Relaxed point defects in CaO (Fm-3m)

Each is one defect in a periodic cell, named by the atoms that it adds and removes. Nearby atoms may have rearranged, and its site needn't be the most stable one. Unless it was free, the lattice is the bulk crystal's, which may come from another functional.

One interstitial S atom (Ca27O27S, charge +2), loosely relaxed in r2SCAN:
55
Lattice="-7.1919 0 7.1919 0 7.1919 7.1919 -7.1919 7.1919 0" pbc="T T T"
Ca -4.777 4.778 0.045
Ca -7.165 7.167 0.02
Ca -2.35 2.356 0.057
Ca -4.764 2.413 2.425
O -2.386 2.384 2.437
Ca -0.072 2.397 2.447
Ca -7.117 4.801 2.385
O -4.771 4.812 2.375
Ca -2.43 4.783 2.402
Ca -4.777 7.139 2.406
Ca -9.564 7.165 2.415
O -7.13 7.223 2.419
Ca -7.133 2.342 4.838
O -4.761 2.356 4.825
Ca -9.416 4.742 4.822
Ca -0.081 4.743 4.8
O -7.15 4.75 4.785
Ca -4.762 4.759 4.761
O -2.387 4.752 4.797
O -9.569 7.117 4.829
Ca -7.176 7.149 4.802
O -4.767 7.143 4.784
Ca -2.347 7.138 4.825
Ca -11.954 7.214 4.789
Ca -9.577 9.552 4.824
O -7.154 9.523 4.852
Ca -4.776 9.369 5.01
O -4.753 4.748 7.03
Ca -7.3 4.713 7.083
Ca -4.697 7.265 7.111
O -7.132 2.385 7.249
Ca -4.758 2.401 7.154
O -9.604 4.767 7.154
O -11.958 7.184 7.203
Ca -9.577 7.17 7.213
O -2.376 7.167 7.207
Ca -7.183 9.575 7.232
O -4.77 9.584 7.241
Ca -9.56 11.959 7.201
O -7.134 11.957 7.165
O -7.078 7.08 7.29
O -9.573 9.546 7.259
Ca -5.418 5.416 8.932
O -9.388 12.024 9.528
O -7.354 4.78 9.605
O -9.616 7.234 9.611
O -4.766 7.327 9.624
Ca -9.441 9.583 9.642
O -7.159 9.595 9.626
Ca -7.304 7.298 9.66
O -12.045 9.801 9.794
S -11.399 11.21 10.477
O -12.069 11.79 11.914
O -7.136 7.131 11.992
O -9.501 9.494 12.083

One interstitial S atom (Ca27O27S, charge +4), loosely relaxed in r2SCAN:
55
Lattice="-7.1919 0 7.1919 0 7.1919 7.1919 -7.1919 7.1919 0" pbc="T T T"
Ca -2.43 2.397 0.105
Ca -4.793 4.759 0.105
Ca -2.421 0.097 2.42
Ca -0.075 2.333 2.375
O -2.459 2.379 2.399
O -4.811 4.733 2.4
Ca -7.093 4.768 2.419
Ca -2.436 4.754 2.433
O -7.258 7.124 2.404
Ca -4.856 7.118 2.376
Ca -4.785 0.081 4.771
Ca -7.108 2.406 4.771
O -4.815 2.373 4.766
Ca -2.422 2.411 4.801
O -7.07 4.789 4.83
Ca -4.778 4.767 4.801
O -2.398 4.79 4.83
Ca -0.129 4.786 4.807
Ca -2.403 7.06 4.807
Ca -7.136 7.245 4.768
O -4.758 7.179 4.788
O -9.593 7.312 4.831
Ca -4.989 9.394 4.79
O -7.203 9.622 4.787
Ca -9.131 5.25 5.293
O -7.271 2.394 7.13
Ca -2.399 4.789 7.118
O -11.989 7.11 7.131
O -4.798 9.584 7.103
Ca -4.85 2.34 7.163
Ca -7.161 4.74 7.239
O -4.768 4.762 7.183
O -7.254 7.131 7.166
Ca -9.644 7.219 7.238
Ca -4.803 7.182 7.171
O -2.421 7.187 7.188
Ca -0.016 7.174 7.188
O -9.62 9.613 7.182
Ca -7.199 9.579 7.169
O -7.194 11.962 7.187
O -9.615 4.767 7.322
Ca -5.128 4.825 9.341
Ca -9.553 9.25 9.339
O -7.269 4.759 9.63
O -9.622 7.112 9.629
O -4.819 7.099 9.578
Ca -7.215 7.162 9.593
O -12.134 9.44 9.553
Ca -4.835 9.548 9.575
O -7.282 9.561 9.576
O -9.448 12.125 10.17
S -10.44 11.122 10.741
O -9.694 10.167 11.699
O -11.405 11.866 11.691
O -7.203 7.177 11.969

One interstitial S atom (Ca27O27S, charge -1, atomic moments summing to 0.7 μB), loosely relaxed in r2SCAN:
55
Lattice="-7.1919 0 7.1919 0 7.1919 7.1919 -7.1919 7.1919 0" pbc="T T T"
Ca -4.753 2.437 2.44
O -2.404 2.443 2.446
Ca -7.16 4.826 2.448
O -4.746 4.786 2.447
Ca -9.559 7.221 2.445
Ca -0.112 2.464 2.467
Ca -4.719 7.076 2.473
O -7.348 7.039 2.578
Ca -7.158 2.445 4.828
O -4.745 2.445 4.788
Ca -9.567 4.817 4.818
O -7.144 4.827 4.832
Ca -4.755 4.836 4.841
O -2.356 4.833 4.837
Ca -11.938 7.221 4.826
O -9.555 7.238 4.83
Ca -7.17 7.213 4.832
Ca -9.544 9.625 4.839
O -4.749 7.205 4.875
O -7.178 9.632 4.876
Ca -4.762 9.622 5.028
O -7.34 2.578 7.044
O -11.801 7.039 7.038
Ca -4.727 2.461 7.08
Ca -9.555 2.444 7.225
Ca -11.936 4.826 7.223
O -9.553 4.827 7.241
Ca -7.169 4.83 7.217
O -4.748 4.873 7.207
Ca -9.55 7.214 7.215
O -7.14 7.239 7.241
Ca -4.755 7.228 7.229
O -2.358 7.235 7.237
O -9.509 9.634 7.205
Ca -7.154 9.625 7.229
Ca -9.533 12.041 7.246
O -7.145 12.023 7.24
Ca -14.281 7.289 7.294
O -4.768 9.612 7.284
O -12.995 8.57 8.586
Ca -9.544 4.834 9.629
O -7.178 4.875 9.637
Ca -4.763 5.023 9.622
O -9.508 7.203 9.638
Ca -7.154 7.228 9.628
O -4.771 7.28 9.613
Ca -9.356 9.62 9.62
O -7.101 9.613 9.615
O -9.541 12.031 9.62
S -11.842 9.729 9.731
Ca -9.531 7.241 12.045
O -7.147 7.236 12.026
O -9.54 9.616 12.035
Ca -14.33 12.04 12.043
O -11.958 12.032 12.034

One interstitial S atom (Ca27O27S, charge +1, atomic moments summing to 0.8 μB), loosely relaxed in r2SCAN:
55
Lattice="-7.1919 0 7.1919 0 7.1919 7.1919 -7.1919 7.1919 0" pbc="T T T"
Ca -4.83 4.634 0.22
O -2.397 2.364 2.37
O -4.789 4.754 2.425
O -7.167 7.145 2.358
Ca -4.786 7.148 2.382
Ca -9.352 4.733 4.74
O -9.474 7.243 4.697
Ca -7.176 7.163 4.75
O -4.788 2.424 4.756
O -7.136 4.754 4.756
Ca -4.786 4.756 4.76
O -2.447 4.765 4.771
Ca -0.246 4.768 4.765
O -4.776 7.087 4.765
Ca -4.768 9.297 4.788
Ca -9.57 9.549 4.753
O -7.163 9.572 4.755
O -11.227 5.671 5.648
O -7.165 2.353 7.147
O -4.773 4.76 7.094
Ca -9.611 7.104 7.109
O -7.186 7.139 7.142
O -2.389 7.138 7.145
Ca -7.205 9.523 7.148
Ca -4.787 2.378 7.153
O -9.479 4.689 7.25
Ca -7.18 4.745 7.167
Ca -4.783 7.15 7.153
O -9.59 9.544 7.15
O -4.784 9.511 7.174
Ca -9.576 11.945 7.163
O -7.187 11.942 7.162
Ca -7.192 14.349 7.162
O -12.027 7.248 7.255
Ca -4.777 4.785 9.304
O -9.591 7.146 9.55
Ca -7.21 7.148 9.522
O -4.786 7.17 9.513
Ca -9.588 9.538 9.542
Ca -4.786 9.548 9.548
Ca -9.558 14.362 9.546
Ca -9.57 4.747 9.553
O -7.166 4.754 9.571
Ca -14.367 9.558 9.564
O -11.978 9.577 9.58
O -7.181 9.554 9.555
Ca -7.189 11.946 9.558
O -9.58 11.952 9.557
Ca -4.854 7.414 11.821
O -7.196 7.163 11.944
Ca -7.192 9.558 11.95
S -12.06 11.884 11.893
Ca -9.575 7.159 11.95
O -9.579 9.551 11.956
Ca -9.556 9.541 14.367

One interstitial S atom (Ca27O27S, charge +3, atomic moments summing to 0.8 μB), loosely relaxed in r2SCAN:
55
Lattice="-7.1919 0 7.1919 0 7.1919 7.1919 -7.1919 7.1919 0" pbc="T T T"
Ca -7.158 7.158 0.031
Ca -2.351 2.356 0.06
Ca -4.778 4.773 0.075
Ca -4.764 2.411 2.429
O -2.378 2.377 2.436
Ca -0.07 2.389 2.45
Ca -7.124 4.785 2.4
O -4.787 4.801 2.385
Ca -2.421 4.77 2.417
Ca -4.776 7.102 2.412
Ca -9.57 7.202 2.431
O -7.141 7.197 2.435
Ca -4.755 0.048 4.795
Ca -7.137 2.35 4.838
O -4.762 2.361 4.826
O -7.167 4.748 4.785
Ca -0.073 4.742 4.801
Ca -4.763 4.756 4.776
O -2.378 4.751 4.811
O -9.564 7.11 4.836
Ca -7.172 7.147 4.816
Ca -2.353 7.128 4.83
O -4.762 7.154 4.782
Ca -9.562 9.547 4.83
O -7.128 9.531 4.848
Ca -9.432 4.75 4.863
Ca -4.779 9.388 4.991
O -4.734 4.729 7.05
Ca -4.753 2.394 7.138
Ca -7.328 4.667 7.061
Ca -4.655 7.298 7.081
O -7.134 2.37 7.249
O -9.614 4.757 7.169
O -11.951 7.172 7.211
Ca -9.575 7.161 7.219
O -2.364 7.158 7.22
Ca -7.173 9.565 7.235
O -4.761 9.595 7.226
Ca -9.573 11.947 7.177
O -7.146 11.945 7.184
O -7.046 7.045 7.331
O -9.564 9.542 7.266
Ca -5.577 5.577 8.799
O -7.342 4.743 9.638
O -9.617 7.216 9.621
O -4.736 7.328 9.648
Ca -9.443 9.528 9.627
O -7.171 9.596 9.632
O -9.51 11.948 9.617
Ca -7.33 7.32 9.71
O -11.913 9.866 9.838
S -11.427 11.336 10.298
O -11.93 11.749 11.784
O -7.137 7.134 12.008
O -9.565 9.542 12.03

One interstitial N atom (Ca27NO27, charge -3), loosely relaxed in r2SCAN:
55
Lattice="-7.1919 0 7.1919 0 7.1919 7.1919 -7.1919 7.1919 0" pbc="T T T"
Ca -2.389 2.388 0.02
Ca -4.799 4.799 0.026
Ca -7.188 7.191 0.002
Ca -2.386 0.013 2.389
Ca -4.787 2.395 2.404
O -2.412 2.411 2.416
Ca -0.014 2.386 2.39
Ca -7.168 4.801 2.393
O -4.772 4.77 2.42
Ca -2.397 4.787 2.403
O -7.191 7.189 2.414
Ca -4.8 7.166 2.395
Ca -4.804 0.015 4.804
Ca -7.172 2.389 4.802
O -4.773 2.413 4.78
O -7.148 4.801 4.804
Ca -4.79 4.789 4.794
O -2.414 4.772 4.78
Ca -0.014 4.802 4.803
O -4.802 7.143 4.807
O -9.581 7.229 4.802
Ca -7.192 7.19 4.779
Ca -2.39 7.172 4.802
Ca -9.588 9.586 4.793
O -7.234 9.58 4.803
Ca -4.794 9.586 4.795
O -4.801 4.802 7.146
O -9.581 9.581 7.149
O -7.195 2.413 7.188
Ca -4.804 2.386 7.178
O -9.578 4.802 7.236
Ca -7.192 4.779 7.19
Ca -2.386 4.805 7.18
O -11.967 7.188 7.193
Ca -9.602 7.192 7.191
O -7.191 7.19 7.193
Ca -4.78 7.19 7.192
O -2.411 7.194 7.188
Ca -7.193 9.602 7.191
O -4.803 9.577 7.24
O -7.19 11.968 7.193
O -12.266 9.295 9.308
O -9.304 12.257 9.319
O -7.239 4.804 9.578
Ca -4.807 4.803 9.581
O -9.577 7.143 9.579
Ca -7.193 7.192 9.603
O -4.803 7.237 9.579
Ca -9.594 9.59 9.597
O -7.144 9.577 9.578
N -10.812 10.79 10.771
O -7.195 7.193 11.971
Ca -9.601 11.971 11.977
O -9.315 9.319 12.258
O -12.263 12.265 12.279

One interstitial N atom (Ca27NO27, charge -1), loosely relaxed in r2SCAN:
55
Lattice="-7.1919 0 7.1919 0 7.1919 7.1919 -7.1919 7.1919 0" pbc="T T T"
Ca -4.771 4.768 0.324
O -2.365 2.364 2.394
O -7.18 7.179 2.392
O -4.768 4.768 2.528
O -4.773 2.333 4.768
O -7.208 4.772 4.77
Ca -4.773 4.767 4.778
O -2.339 4.773 4.768
O -9.573 7.165 4.779
Ca -7.178 7.177 4.775
O -4.773 7.204 4.77
Ca -9.56 9.561 4.777
O -7.164 9.572 4.779
O -4.771 4.77 7.032
Ca -7.209 4.769 7.129
Ca -4.773 7.209 7.13
Ca -11.966 9.524 7.128
Ca -9.523 11.963 7.128
O -7.18 2.361 7.156
O -9.549 4.771 7.241
O -11.964 7.185 7.242
Ca -9.578 7.155 7.185
O -7.177 7.174 7.156
O -2.366 7.177 7.155
O -4.774 9.547 7.24
O -9.559 9.556 7.158
Ca -7.158 9.576 7.186
Ca -2.39 9.58 7.19
O -7.186 11.96 7.245
Ca -7.157 14.343 7.186
Ca -4.767 4.767 9.272
O -7.222 4.772 9.471
O -4.774 7.22 9.47
O -11.964 9.508 9.47
O -9.509 11.963 9.471
Ca -9.526 4.773 9.608
Ca -7.152 7.149 9.558
Ca -11.966 7.204 9.608
O -9.56 7.179 9.582
Ca -4.773 9.524 9.606
Ca -14.342 9.587 9.558
Ca -9.587 9.586 9.561
O -7.18 9.557 9.584
Ca -7.205 11.964 9.609
Ca -9.589 14.342 9.558
N -11.962 11.961 11.296
Ca -9.56 7.176 11.964
O -7.165 7.166 11.97
O -9.572 9.571 11.974
Ca -7.176 9.56 11.965
Ca -11.964 9.659 11.954
Ca -14.269 11.964 11.951
Ca -9.66 11.964 11.956
Ca -11.964 14.262 11.952
O -11.974 11.961 12.688

One interstitial N atom (Ca27NO27, charge +1, atomic moments summing to 1.5 μB), loosely relaxed in r2SCAN:
55
Lattice="-7.1919 0 7.1919 0 7.1919 7.1919 -7.1919 7.1919 0" pbc="T T T"
Ca -4.751 4.746 0.239
O -2.375 2.374 2.38
O -4.764 4.765 2.446
O -7.168 7.16 2.381
Ca -4.762 0.16 4.762
O -4.77 2.401 4.764
Ca -9.375 4.763 4.766
O -7.139 4.773 4.775
Ca -4.769 4.769 4.771
O -2.402 4.764 4.765
Ca -0.162 4.763 4.761
O -9.584 7.145 4.772
O -4.773 7.14 4.775
Ca -7.172 7.173 4.77
Ca -4.769 9.377 4.766
Ca -9.561 9.554 4.773
O -7.151 9.584 4.772
O -4.776 4.77 7.097
O -7.164 2.381 7.167
O -9.585 4.765 7.155
Ca -7.181 4.774 7.164
O -11.955 7.179 7.197
Ca -9.572 7.17 7.178
O -7.166 7.168 7.162
Ca -4.772 7.174 7.165
O -2.379 7.164 7.167
Ca -11.961 9.544 7.16
O -9.565 9.565 7.16
Ca -7.17 9.575 7.177
O -4.766 9.58 7.155
Ca -9.551 11.961 7.161
O -7.185 11.956 7.197
Ca -4.766 4.767 9.305
Ca -9.549 4.768 9.569
O -7.148 4.764 9.576
O -4.772 7.149 9.576
Ca -11.964 7.18 9.569
O -9.568 7.157 9.573
Ca -7.175 7.166 9.563
Ca -14.354 9.551 9.559
O -11.961 9.564 9.552
Ca -9.564 9.562 9.562
O -7.158 9.561 9.572
Ca -4.769 9.55 9.569
O -9.563 11.96 9.552
Ca -7.178 11.956 9.569
Ca -9.56 14.353 9.559
N -11.722 11.725 11.583
Ca -9.557 7.17 11.966
O -7.177 7.176 11.953
O -9.572 9.566 11.966
Ca -7.176 9.557 11.966
O -12.355 12.35 12.481
Ca -9.554 9.554 14.363
Ca -14.347 14.349 14.355

One interstitial N atom (Ca27NO27, charge +3), loosely relaxed in r2SCAN:
55
Lattice="-7.1919 0 7.1919 0 7.1919 7.1919 -7.1919 7.1919 0" pbc="T T T"
Ca -4.812 2.42 2.399
O -2.467 2.407 2.408
Ca -7.154 4.764 2.398
O -4.761 4.811 2.398
Ca -2.48 4.787 2.391
O -7.174 7.105 2.408
Ca -4.795 7.092 2.39
Ca -9.581 7.192 2.393
Ca -7.502 9.262 2.524
O -2.339 4.784 4.748
O -4.795 7.234 4.747
O -4.812 2.422 4.807
Ca -9.535 4.793 4.838
O -7.151 4.76 4.807
Ca -4.76 4.812 4.789
Ca -7.181 7.147 4.839
Ca -11.981 7.227 4.838
O -9.582 7.191 4.778
Ca -9.617 9.59 4.84
O -7.209 9.557 4.789
Ca -4.812 9.61 4.875
Ca -7.152 11.956 4.876
Ca -4.787 2.394 7.075
Ca -7.181 4.786 7.073
O -7.265 2.304 7.198
Ca -11.966 4.803 7.188
O -9.531 4.783 7.228
O -4.703 4.874 7.206
O -7.181 7.14 7.229
O -11.986 7.236 7.227
Ca -9.585 7.188 7.204
Ca -4.782 7.233 7.173
O -2.392 7.188 7.206
O -9.622 9.592 7.229
Ca -7.188 9.572 7.185
O -4.807 9.613 7.179
Ca -2.427 9.576 7.176
Ca -9.536 11.992 7.171
O -7.156 11.952 7.179
Ca -7.194 14.333 7.174
N -5.984 3.602 8.805
O -12.381 10.012 9.55
O -6.764 4.387 9.557
O -9.582 7.191 9.586
Ca -7.175 7.28 9.585
O -4.798 7.274 9.597
Ca -9.486 9.595 9.586
O -7.204 9.564 9.587
O -9.493 11.972 9.597
Ca -11.649 12.312 9.73
O -7.177 7.14 11.943
O -9.628 9.597 11.943
Ca -9.582 7.189 11.979
Ca -7.205 9.56 11.979
O -11.944 12.01 11.992

One interstitial N atom (Ca27NO27, charge -2, atomic moments summing to 0.8 μB), loosely relaxed in r2SCAN:
55
Lattice="-7.1919 0 7.1919 0 7.1919 7.1919 -7.1919 7.1919 0" pbc="T T T"
Ca -2.384 2.405 0.034
Ca -4.784 4.804 0.037
Ca -2.38 0.035 2.41
Ca -4.778 2.412 2.414
O -2.404 2.426 2.431
Ca -0.019 2.394 2.401
Ca -7.151 4.806 2.41
O -4.759 4.781 2.433
O -7.197 7.183 2.42
Ca -4.794 7.16 2.402
Ca -4.785 0.031 4.814
Ca -7.158 2.404 4.813
O -4.763 2.424 4.796
O -7.176 4.798 4.804
Ca -4.784 4.799 4.812
O -2.39 4.798 4.807
O -9.582 7.209 4.804
Ca -7.214 7.167 4.785
O -4.794 7.158 4.819
Ca -9.577 9.599 4.811
O -7.219 9.585 4.817
Ca -4.844 9.532 4.852
O -7.199 2.415 7.188
O -9.582 4.798 7.208
Ca -7.22 4.784 7.166
O -4.798 4.819 7.162
Ca -14.36 7.212 7.22
O -11.965 7.183 7.189
Ca -9.597 7.161 7.167
O -7.186 7.195 7.198
Ca -4.783 7.2 7.191
O -2.398 7.198 7.2
Ca -11.985 9.588 7.194
O -9.565 9.582 7.162
Ca -7.184 9.599 7.192
O -4.797 9.583 7.241
Ca -9.567 12.003 7.229
O -7.182 11.983 7.202
O -12.282 9.277 9.322
Ca -4.877 4.901 9.514
Ca -9.499 9.507 9.521
O -9.341 12.228 9.472
Ca -9.576 4.799 9.602
O -7.227 4.817 9.588
O -9.564 7.151 9.589
Ca -7.189 7.196 9.6
O -4.799 7.256 9.586
O -7.133 9.582 9.587
N -11.02 10.574 10.505
Ca -9.722 11.86 11.849
Ca -9.568 7.209 12.011
O -7.185 7.197 11.987
Ca -14.36 12.004 12.012
O -9.367 9.46 12.212
O -12.114 12.213 12.223

One interstitial N atom (Ca27NO27, atomic moments summing to 0.7 μB), loosely relaxed in r2SCAN:
55
Lattice="-7.1919 0 7.1919 0 7.1919 7.1919 -7.1919 7.1919 0" pbc="T T T"
Ca -4.771 4.769 0.324
O -2.377 2.366 2.392
O -7.172 7.176 2.393
O -4.769 4.768 2.514
Ca -4.774 0.014 4.774
O -4.771 2.342 4.772
O -7.209 4.773 4.769
Ca -4.771 4.77 4.771
O -2.333 4.771 4.769
O -9.588 7.157 4.776
Ca -7.188 7.171 4.776
O -4.773 7.198 4.773
Ca -4.77 9.525 4.774
Ca -9.547 9.565 4.775
O -7.147 9.579 4.776
O -4.77 4.769 7.026
Ca -7.211 4.769 7.133
Ca -4.773 7.197 7.14
Ca -11.967 9.533 7.14
Ca -9.521 11.964 7.133
O -7.173 2.365 7.157
O -9.557 4.772 7.228
O -11.965 7.172 7.213
Ca -9.575 7.16 7.184
O -7.172 7.173 7.159
O -2.374 7.176 7.157
O -9.568 9.56 7.158
Ca -7.165 9.574 7.184
O -4.774 9.558 7.213
O -7.177 11.961 7.229
Ca -7.163 14.349 7.188
Ca -4.77 4.769 9.225
O -7.206 4.771 9.486
O -4.774 7.175 9.526
O -11.966 9.555 9.526
O -9.527 11.963 9.486
Ca -9.525 4.772 9.601
Ca -11.967 7.2 9.599
O -9.569 7.177 9.581
Ca -7.166 7.154 9.557
Ca -4.774 9.529 9.599
Ca -14.357 9.58 9.556
Ca -9.575 9.58 9.557
O -7.172 9.557 9.581
Ca -7.206 11.963 9.601
Ca -9.576 14.345 9.556
N -11.961 11.962 11.325
Ca -9.549 7.168 11.965
O -7.149 7.159 11.97
O -9.586 9.576 11.97
Ca -7.186 9.568 11.965
Ca -14.322 11.965 11.962
Ca -9.603 11.962 11.964
O -11.967 11.96 12.643
Ca -9.577 9.576 14.38

One interstitial N atom (Ca27NO27, charge +2, atomic moments summing to 0.8 μB), loosely relaxed in r2SCAN:
55
Lattice="-7.1919 0 7.1919 0 7.1919 7.1919 -7.1919 7.1919 0" pbc="T T T"
O -2.473 2.401 2.404
O -4.753 4.82 2.388
Ca -2.456 4.78 2.389
O -7.178 7.101 2.405
Ca -4.799 7.118 2.388
Ca -7.483 9.284 2.51
O -2.329 4.781 4.738
O -4.799 7.245 4.737
O -4.806 2.418 4.798
Ca -9.533 4.794 4.845
O -7.155 4.766 4.797
Ca -4.758 4.814 4.78
Ca -7.188 7.145 4.844
Ca -11.977 7.232 4.845
O -9.582 7.188 4.777
O -7.225 9.539 4.817
Ca -9.619 9.583 4.844
Ca -4.813 9.618 4.87
Ca -7.148 11.952 4.871
O -7.284 2.292 7.101
Ca -4.833 2.442 7.101
Ca -7.135 4.743 7.1
O -4.683 4.892 7.101
Ca -11.963 4.802 7.191
O -9.523 4.788 7.231
Ca -2.36 4.805 7.16
O -7.178 7.133 7.23
O -11.984 7.243 7.23
Ca -9.582 7.191 7.197
Ca -4.774 7.214 7.159
O -2.389 7.19 7.201
Ca -0.005 7.162 7.159
O -9.635 9.593 7.229
Ca -7.193 9.573 7.192
O -4.811 9.611 7.18
O -7.154 11.956 7.181
N -5.987 3.596 8.916
O -9.58 7.19 9.577
Ca -2.389 7.19 9.581
Ca -7.17 7.257 9.58
O -4.791 7.275 9.597
Ca -9.506 9.599 9.579
O -7.21 9.556 9.581
Ca -4.812 9.614 9.579
O -9.491 11.979 9.598
Ca -7.151 11.954 9.579
O -6.814 4.423 9.676
O -12.349 9.959 9.673
Ca -11.674 12.284 9.7
O -7.175 7.132 11.93
O -9.634 9.596 11.928
Ca -9.583 7.188 11.967
Ca -7.201 9.562 11.974
O -11.928 12.03 12.008
Ca -9.606 9.575 14.351

One interstitial Ni atom (Ca27NiO27, charge +2, atomic moments summing to 1.9 μB), relaxed in r2SCAN:
55
Lattice="-7.1919 0 7.1919 0 7.1919 7.1919 -7.1919 7.1919 0" pbc="T T T"
Ca -2.393 2.392 0.008
Ca -4.794 4.794 0.009
Ca -2.398 0.014 2.393
Ca -4.784 2.402 2.399
O -2.383 2.381 2.38
Ca -0.016 2.396 2.392
Ca -7.166 4.784 2.385
O -4.801 4.798 2.374
Ca -2.405 4.781 2.399
O -7.188 7.186 2.408
Ca -4.785 7.165 2.385
Ca -4.794 0.02 4.792
Ca -7.172 2.388 4.785
O -4.802 2.378 4.801
Ca -2.407 2.405 4.784
O -7.128 4.796 4.793
Ca -4.77 4.767 4.774
O -2.379 4.8 4.801
Ca -0.021 4.794 4.792
O -4.797 7.124 4.794
O -9.57 7.221 4.796
Ca -7.186 7.185 4.787
Ca -2.388 7.171 4.785
O -7.223 9.57 4.795
Ca -9.313 5.007 4.985
Ca -5.011 9.308 4.988
O -4.791 4.791 7.142
O -7.184 2.403 7.189
Ca -4.786 2.39 7.172
O -9.576 4.795 7.207
Ca -7.18 4.782 7.194
Ca -2.39 4.784 7.172
O -11.979 7.196 7.195
Ca -9.595 7.203 7.203
O -7.187 7.183 7.183
Ca -4.787 7.18 7.193
O -2.407 7.182 7.19
O -9.586 9.585 7.166
Ca -7.204 9.591 7.203
O -4.795 9.575 7.207
O -7.197 11.975 7.195
Ca -7.192 14.38 7.191
Ca -4.977 4.976 9.353
Ca -9.451 9.45 9.449
O -7.217 4.795 9.575
O -9.584 7.162 9.582
Ca -7.2 7.199 9.59
O -4.797 7.215 9.573
O -7.165 9.584 9.582
O -11.882 9.679 9.703
O -9.687 11.881 9.705
Ni -10.882 10.874 10.939
O -9.657 9.653 11.885
O -11.987 11.989 11.946
O -7.195 7.194 11.976

One interstitial Ni atom (Ca27NiO27, charge +4, atomic moments summing to 1.9 μB), relaxed in r2SCAN:
55
Lattice="-7.1919 0 7.1919 0 7.1919 7.1919 -7.1919 7.1919 0" pbc="T T T"
Ca -2.404 2.402 0.041
Ca -4.787 4.784 0.041
Ca -7.191 7.19 0.002
Ca -2.409 0.038 2.403
Ca -4.784 2.405 2.404
O -2.385 2.382 2.389
Ca -0.041 2.408 2.403
Ca -7.15 4.78 2.403
O -4.807 4.805 2.388
Ca -2.407 4.782 2.404
Ca -4.782 7.149 2.403
O -7.192 7.189 2.407
Ca -4.783 0.038 4.791
Ca -7.15 2.407 4.791
O -4.805 2.383 4.805
Ca -2.406 2.405 4.79
O -7.16 4.8 4.797
Ca -4.785 4.782 4.79
O -2.385 4.804 4.805
Ca -0.041 4.78 4.791
Ca -2.409 7.149 4.791
O -9.582 7.22 4.797
Ca -7.192 7.189 4.784
O -4.801 7.159 4.798
O -7.222 9.579 4.798
Ca -9.367 5.011 5.022
Ca -5.015 9.368 5.022
O -7.191 2.397 7.192
Ca -4.787 2.403 7.154
O -9.586 4.795 7.225
Ca -7.192 4.773 7.192
O -4.798 4.797 7.161
Ca -2.404 4.784 7.154
O -11.983 7.19 7.192
Ca -9.607 7.189 7.192
O -7.191 7.189 7.195
Ca -4.775 7.19 7.192
O -2.399 7.188 7.192
O -9.585 9.582 7.161
Ca -7.191 9.606 7.192
O -4.797 9.583 7.225
O -7.192 11.982 7.192
Ca -5.022 5.018 9.363
Ca -9.361 9.361 9.364
O -7.225 4.8 9.588
O -9.582 7.157 9.589
Ca -7.192 7.189 9.601
O -4.802 7.223 9.589
O -7.158 9.579 9.589
O -11.865 9.709 9.716
O -9.71 11.863 9.715
Ni -10.787 10.786 10.779
O -9.715 9.713 11.859
O -11.86 11.858 11.858
O -7.192 7.189 11.978

One interstitial Ni atom (Ca27NiO27), loosely relaxed in r2SCAN:
55
Lattice="-7.1919 0 7.1919 0 7.1919 7.1919 -7.1919 7.1919 0" pbc="T T T"
Ca -4.783 2.404 2.408
O -2.389 2.389 2.39
O -4.798 4.797 2.391
Ca -2.404 4.783 2.406
O -7.19 7.189 2.401
Ca -7.19 2.396 4.795
O -4.799 2.389 4.799
Ca -2.405 2.401 4.786
O -7.154 4.801 4.8
Ca -4.783 4.781 4.785
O -2.388 4.796 4.799
O -4.803 7.15 4.802
Ca -11.983 7.191 4.795
O -9.578 7.221 4.801
Ca -7.195 7.188 4.787
Ca -2.396 7.188 4.793
O -7.226 9.577 4.804
Ca -9.462 4.914 4.917
Ca -4.923 9.451 4.927
O -7.189 2.395 7.193
O -9.578 4.802 7.226
Ca -7.19 4.781 7.189
O -4.8 4.8 7.154
O -11.984 7.19 7.193
Ca -9.597 7.195 7.192
O -7.19 7.187 7.192
Ca -4.786 7.187 7.193
O -2.399 7.189 7.192
Ca -11.983 9.585 7.191
O -9.58 9.581 7.162
Ca -7.197 9.593 7.197
O -4.802 9.577 7.229
Ca -9.586 11.984 7.193
O -7.191 11.979 7.193
Ca -7.19 14.378 7.19
Ca -4.917 4.919 9.46
Ca -9.48 9.48 9.48
O -7.225 4.801 9.579
Ca -11.985 7.189 9.586
O -9.579 7.16 9.58
Ca -7.194 7.194 9.596
O -4.801 7.225 9.58
Ca -14.378 9.586 9.589
O -12.008 9.553 9.554
O -7.161 9.579 9.583
O -9.56 12.007 9.561
Ca -7.191 11.984 9.586
Ca -9.586 14.38 9.588
Ni -10.83 10.799 10.82
O -7.191 7.191 11.984
O -9.553 9.552 12.01
Ca -14.379 11.984 11.985
O -12.022 12.029 12.024
Ca -9.587 9.588 14.38
Ca -11.984 11.985 14.382
